Relaxed structures from a DFT study of SiN(CH3)2 adsorbed on Mo(321)

They can include metastable forms and reference structures, such as a clean host or a free molecule. Learned potentials proposed many of the starting structures, and made any amorphous part.

A slab (C2H6Mo66NSi), relaxed in rev-vdW-DF2 with the first 30 atoms held:
76
Lattice="9.9571 0 0 -1.9914 11.1768 0 0 0 25" pbc="T T F"
Mo 0 0 6
Mo 7.966 1.863 6
Mo 5.974 3.726 6
Mo 3.983 5.588 6
Mo 1.991 7.451 6
Mo 0 9.314 6
Mo 2.987 0.532 6.841
Mo 0.996 2.395 6.841
Mo 8.961 4.258 6.841
Mo 6.97 6.121 6.841
Mo 4.978 7.983 6.841
Mo 2.987 9.846 6.841
Mo 5.974 1.065 7.683
Mo 3.983 2.927 7.683
Mo 1.991 4.79 7.683
Mo 0 6.653 7.683
Mo 7.966 8.516 7.683
Mo 5.974 10.379 7.683
Mo 8.961 1.597 8.525
Mo 6.97 3.46 8.525
Mo 4.978 5.322 8.525
Mo 2.987 7.185 8.525
Mo 0.996 9.048 8.525
Mo -0.996 10.911 8.525
Mo 3.983 0.266 9.366
Mo 1.991 2.129 9.366
Mo 0 3.992 9.366
Mo 7.966 5.854 9.366
Mo 5.974 7.717 9.366
Mo 3.983 9.58 9.366
Mo 6.993 0.784 10.22
Mo 4.99 2.652 10.187
Mo 3.008 4.517 10.215
Mo 1.016 6.386 10.212
Mo -0.977 8.241 10.217
Mo 6.988 10.104 10.228
Mo 0.042 1.305 11.073
Mo 8.007 3.165 11.057
Mo 6.019 5.034 11.072
Mo 4.026 6.901 11.067
Mo 2.032 8.758 11.071
Mo 0.039 10.617 11.068
Mo 3.007 1.844 11.895
Mo 1.053 3.724 11.884
Mo -0.958 5.563 11.921
Mo 7.012 7.412 11.919
Mo 5.014 9.288 11.923
Mo 3.024 11.14 11.893
Mo 5.947 2.394 12.68
Mo 7.997 0.506 12.824
Mo 3.996 4.27 12.751
Mo 2.014 6.121 12.774
Mo 0.033 7.978 12.769
Mo 7.999 9.825 12.79
Mo 0.995 1.068 13.481
Mo 8.992 2.934 13.515
Mo 4.954 6.653 13.488
Mo 2.963 8.544 13.502
Mo 1.005 10.397 13.492
Mo 6.933 4.782 13.565
Mo 3.946 1.613 14.188
Mo 1.982 3.462 14.214
Mo -0.015 5.315 14.231
Mo 7.947 7.146 14.231
Mo 5.939 9.001 14.247
Mo 4.056 10.881 14.33
Si 7.101 2.113 14.858
N 6.637 0.951 16.213
H 8.599 0.15 16.299
H 4.754 1.876 16.597
C 7.763 0.369 16.977
C 5.562 1.35 17.14
H 5.445 10.612 17.464
H 5.131 0.463 17.631
H 8.111 1.074 17.754
H 5.946 2.042 17.912

A slab (C2H6Mo66NSi), relaxed in rev-vdW-DF2 with the first 30 atoms held:
76
Lattice="9.9571 0 0 -1.9914 11.1768 0 0 0 25" pbc="T T F"
Mo 0 0 6
Mo 7.966 1.863 6
Mo 5.974 3.726 6
Mo 3.983 5.588 6
Mo 1.991 7.451 6
Mo 0 9.314 6
Mo 2.987 0.532 6.841
Mo 0.996 2.395 6.841
Mo 8.961 4.258 6.841
Mo 6.97 6.121 6.841
Mo 4.978 7.983 6.841
Mo 2.987 9.846 6.841
Mo 5.974 1.065 7.683
Mo 3.983 2.927 7.683
Mo 1.991 4.79 7.683
Mo 0 6.653 7.683
Mo 7.966 8.516 7.683
Mo 5.974 10.379 7.683
Mo 8.961 1.597 8.525
Mo 6.97 3.46 8.525
Mo 4.978 5.322 8.525
Mo 2.987 7.185 8.525
Mo 0.996 9.048 8.525
Mo -0.996 10.911 8.525
Mo 3.983 0.266 9.366
Mo 1.991 2.129 9.366
Mo 0 3.992 9.366
Mo 7.966 5.854 9.366
Mo 5.974 7.717 9.366
Mo 3.983 9.58 9.366
Mo 6.993 0.784 10.208
Mo 4.982 2.655 10.171
Mo 3.004 4.521 10.22
Mo 1.011 6.385 10.215
Mo -0.976 8.24 10.221
Mo 6.99 10.102 10.231
Mo 0.04 1.304 11.066
Mo 8 3.183 11.064
Mo 6.016 5.038 11.056
Mo 4.025 6.902 11.072
Mo 2.035 8.76 11.082
Mo 0.044 10.62 11.07
Mo 3.014 1.846 11.885
Mo 1.05 3.707 11.881
Mo -0.959 5.551 11.927
Mo 7.007 7.399 11.93
Mo 5.018 9.293 11.922
Mo 3.029 11.152 11.901
Mo 5.948 2.408 12.624
Mo 3.995 4.273 12.737
Mo 8.013 0.512 12.806
Mo 2.006 6.121 12.781
Mo 0.023 7.979 12.771
Mo 7.998 9.829 12.789
Mo 1.005 1.066 13.489
Mo 8.965 2.918 13.499
Mo 4.959 6.664 13.481
Mo 2.956 8.539 13.493
Mo 0.998 10.42 13.501
Mo 6.928 4.764 13.675
Mo 4.019 1.607 14.24
Mo 1.983 3.424 14.191
Mo -0.005 5.302 14.228
Mo 7.96 7.161 14.227
Mo 5.939 9.035 14.238
Mo 4.009 10.969 14.272
Si 6.87 2.239 14.931
H 4.493 3.802 15.791
N 6.614 3.868 15.847
H 8.655 3.966 16.423
C 5.304 4.089 16.484
H 5.171 5.16 16.715
C 7.661 4.205 16.834
H 7.619 5.281 17.077
H 5.216 3.502 17.417
H 7.517 3.626 17.765

A slab (C2H6Mo66NSi), relaxed in rev-vdW-DF2 with the first 30 atoms held:
76
Lattice="9.9571 0 0 -1.9914 11.1768 0 0 0 25" pbc="T T F"
Mo 0 0 6
Mo 7.966 1.863 6
Mo 5.974 3.726 6
Mo 3.983 5.588 6
Mo 1.991 7.451 6
Mo 0 9.314 6
Mo 2.987 0.532 6.841
Mo 0.996 2.395 6.841
Mo 8.961 4.258 6.841
Mo 6.97 6.121 6.841
Mo 4.978 7.983 6.841
Mo 2.987 9.846 6.841
Mo 5.974 1.065 7.683
Mo 3.983 2.927 7.683
Mo 1.991 4.79 7.683
Mo 0 6.653 7.683
Mo 7.966 8.516 7.683
Mo 5.974 10.379 7.683
Mo 8.961 1.597 8.525
Mo 6.97 3.46 8.525
Mo 4.978 5.322 8.525
Mo 2.987 7.185 8.525
Mo 0.996 9.048 8.525
Mo -0.996 10.911 8.525
Mo 3.983 0.266 9.366
Mo 1.991 2.129 9.366
Mo 0 3.992 9.366
Mo 7.966 5.854 9.366
Mo 5.974 7.717 9.366
Mo 3.983 9.58 9.366
Mo 6.987 0.798 10.224
Mo 4.999 2.651 10.216
Mo 3.003 4.515 10.192
Mo 1.015 6.376 10.216
Mo -0.98 8.242 10.21
Mo 6.986 10.106 10.216
Mo 0.037 1.309 11.068
Mo 7.999 3.183 11.086
Mo 6.029 5.022 11.057
Mo 4.029 6.901 11.071
Mo 2.03 8.76 11.062
Mo 0.032 10.622 11.068
Mo 3.019 1.834 11.895
Mo 1.027 3.708 11.9
Mo -0.953 5.571 11.909
Mo 7.009 7.408 11.921
Mo 5.01 9.298 11.902
Mo 3.024 11.145 11.904
Mo 3.976 4.259 12.699
Mo 7.997 0.527 12.785
Mo 6.024 2.37 12.817
Mo 1.996 6.114 12.754
Mo 0.005 7.984 12.77
Mo 7.967 9.845 12.759
Mo 0.991 1.092 13.498
Mo 9.003 2.952 13.488
Mo 4.937 6.692 13.475
Mo 2.945 8.536 13.486
Mo 0.93 10.355 13.491
Mo 6.964 4.78 13.614
Mo 3.971 1.503 14.245
Mo 0.046 5.308 14.223
Mo 7.971 7.204 14.223
Mo 5.943 9.042 14.213
Mo 3.941 10.868 14.24
Mo 2.042 3.476 14.272
Si 4.932 3.684 14.925
N 6.302 4.435 15.871
H 7.362 2.602 16.021
H 5.254 6.255 16.214
C 7.172 3.505 16.619
C 5.98 5.596 16.717
H 8.136 3.997 16.833
H 6.896 6.182 16.92
H 6.697 3.211 17.574
H 5.551 5.266 17.682

A slab (C2H6Mo66NSi), relaxed in rev-vdW-DF2 with the first 30 atoms held:
76
Lattice="9.9571 0 0 -1.9914 11.1768 0 0 0 25" pbc="T T F"
Mo 0 0 6
Mo 7.966 1.863 6
Mo 5.974 3.726 6
Mo 3.983 5.588 6
Mo 1.991 7.451 6
Mo 0 9.314 6
Mo 2.987 0.532 6.841
Mo 0.996 2.395 6.841
Mo 8.961 4.258 6.841
Mo 6.97 6.121 6.841
Mo 4.978 7.983 6.841
Mo 2.987 9.846 6.841
Mo 5.974 1.065 7.683
Mo 3.983 2.927 7.683
Mo 1.991 4.79 7.683
Mo 0 6.653 7.683
Mo 7.966 8.516 7.683
Mo 5.974 10.379 7.683
Mo 8.961 1.597 8.525
Mo 6.97 3.46 8.525
Mo 4.978 5.322 8.525
Mo 2.987 7.185 8.525
Mo 0.996 9.048 8.525
Mo -0.996 10.911 8.525
Mo 3.983 0.266 9.366
Mo 1.991 2.129 9.366
Mo 0 3.992 9.366
Mo 7.966 5.854 9.366
Mo 5.974 7.717 9.366
Mo 3.983 9.58 9.366
Mo 6.99 0.798 10.212
Mo 4.998 2.653 10.217
Mo 3.006 4.516 10.228
Mo 1.018 6.373 10.22
Mo -0.984 8.241 10.186
Mo 6.991 10.106 10.215
Mo 0.043 1.312 11.067
Mo 8.007 3.17 11.071
Mo 6.013 5.029 11.068
Mo 4.024 6.894 11.073
Mo 2.033 8.754 11.056
Mo 0.045 10.622 11.072
Mo 3.029 1.824 11.919
Mo 1.032 3.699 11.922
Mo -0.958 5.552 11.893
Mo 6.99 7.433 11.896
Mo 5.036 9.312 11.884
Mo 3.025 11.152 11.92
Mo -0.026 7.982 12.68
Mo 7.988 0.533 12.774
Mo 6.008 2.39 12.769
Mo 4.016 4.236 12.79
Mo 2.023 6.094 12.824
Mo 7.979 9.858 12.752
Mo 0.971 1.064 13.488
Mo 8.937 2.956 13.502
Mo 6.978 4.809 13.492
Mo 4.979 6.656 13.481
Mo 3.017 8.523 13.515
Mo 0.959 10.371 13.565
Mo 3.964 1.558 14.231
Mo 1.956 3.412 14.247
Mo 7.93 7.2 14.188
Mo 5.965 9.051 14.213
Mo 3.968 10.903 14.231
Mo 0.072 5.292 14.331
Si 1.129 7.699 14.858
N 0.664 6.54 16.215
H 2.624 5.733 16.3
H -1.203 7.494 16.597
C 1.788 5.952 16.979
C -0.408 6.947 17.14
H 1.458 5.018 17.464
H -0.858 6.064 17.619
H 2.137 6.655 17.757
H -0.017 7.625 17.92

A slab (C2H6Mo66NSi), relaxed in rev-vdW-DF2 with the first 30 atoms held:
76
Lattice="9.9571 0 0 -1.9914 11.1768 0 0 0 25" pbc="T T F"
Mo 0 0 6
Mo 7.966 1.863 6
Mo 5.974 3.726 6
Mo 3.983 5.588 6
Mo 1.991 7.451 6
Mo 0 9.314 6
Mo 2.987 0.532 6.841
Mo 0.996 2.395 6.841
Mo 8.961 4.258 6.841
Mo 6.97 6.121 6.841
Mo 4.978 7.983 6.841
Mo 2.987 9.846 6.841
Mo 5.974 1.065 7.683
Mo 3.983 2.927 7.683
Mo 1.991 4.79 7.683
Mo 0 6.653 7.683
Mo 7.966 8.516 7.683
Mo 5.974 10.379 7.683
Mo 8.961 1.597 8.525
Mo 6.97 3.46 8.525
Mo 4.978 5.322 8.525
Mo 2.987 7.185 8.525
Mo 0.996 9.048 8.525
Mo -0.996 10.911 8.525
Mo 3.983 0.266 9.366
Mo 1.991 2.129 9.366
Mo 0 3.992 9.366
Mo 7.966 5.854 9.366
Mo 5.974 7.717 9.366
Mo 3.983 9.58 9.366
Mo 6.987 0.793 10.216
Mo 4.996 2.658 10.218
Mo 3.009 4.519 10.225
Mo 1.017 6.384 10.229
Mo -0.972 8.238 10.209
Mo 6.976 10.108 10.17
Mo 0.041 1.309 11.057
Mo 8.007 3.17 11.061
Mo 6.012 5.034 11.074
Mo 4.027 6.898 11.079
Mo 2.028 8.765 11.084
Mo 0.05 10.614 11.056
Mo 3.025 1.826 11.926
Mo 1.036 3.697 11.913
Mo -0.949 5.559 11.905
Mo 6.991 7.429 11.905
Mo 4.998 9.297 11.873
Mo 3.028 11.163 11.905
Mo 7.931 9.847 12.629
Mo 7.962 0.525 12.742
Mo 5.992 2.4 12.779
Mo 4.004 4.256 12.778
Mo 2.034 6.109 12.791
Mo 0.053 7.956 12.82
Mo 0.966 1.05 13.52
Mo 8.94 2.935 13.473
Mo 6.938 4.766 13.482
Mo 4.997 6.722 13.512
Mo 3.026 8.542 13.5
Mo 0.947 10.372 13.568
Mo 3.955 1.576 14.232
Mo 1.972 3.436 14.223
Mo -0.029 5.282 14.243
Mo 7.989 7.129 14.215
Mo 3.984 10.89 14.213
Mo 6.112 9.103 14.348
Si -1.149 9.606 14.932
H 9.175 0.736 15.872
N 7.381 9.822 16.164
C 9.136 0.002 16.692
H 7.571 7.836 16.904
H 8.135 0.058 17.155
C 7.361 8.852 17.279
H 9.895 0.266 17.45
H 6.369 8.848 17.761
H 8.123 9.107 18.037
